Relaxed crystal structures

K2NaBP2 (C2/m), relaxed in PBE:
{"group": "C2/m", "cell": {"a": 12.702, "b": 5.009, "c": 12.145, "beta": 120.81}, "sites": [["K", "4i", 0.3237, 0, 0.4091], ["K", "4i", 0.4815, 0, 0.8208], ["Na", "4i", 0.2027, 0, 0.8675], ["B", "2a", 0, 0, 0], ["B", "2c", 0, 0, 0.5], ["P", "4i", 0.032, 0, 0.3731], ["P", "4i", 0.1632, 0, 0.0881]]}

K2NaAlP2 (Ibam), relaxed in PBE:
{"group": "Ibam", "cell": {"a": 6.651, "b": 14.708, "c": 6.318}, "sites": [["Al", "4a", 0, 0, 0.25], ["Na", "4b", 0.5, 0, 0.25], ["P", "8j", 0.1974, 0.0914, 0], ["K", "8j", 0.2424, 0.3238, 0]]}

NaBeP (P63/mmc), relaxed in PBE:
{"group": "P6_3/mmc", "cell": {"a": 3.683, "c": 8.842}, "sites": [["Na", "2a", 0, 0, 0], ["Be", "2d", "1/3", "2/3", 0.75], ["P", "2c", "1/3", "2/3", 0.25]]}

Na2CuP (Cmcm), relaxed in PBE:
{"group": "Cmcm", "cell": {"a": 8.722, "b": 6.949, "c": 5.271}, "sites": [["Cu", "4a", 0, 0, 0], ["P", "4c", 0, 0.261, 0.25], ["Na", "8g", 0.1737, 0.6433, 0.25]]}
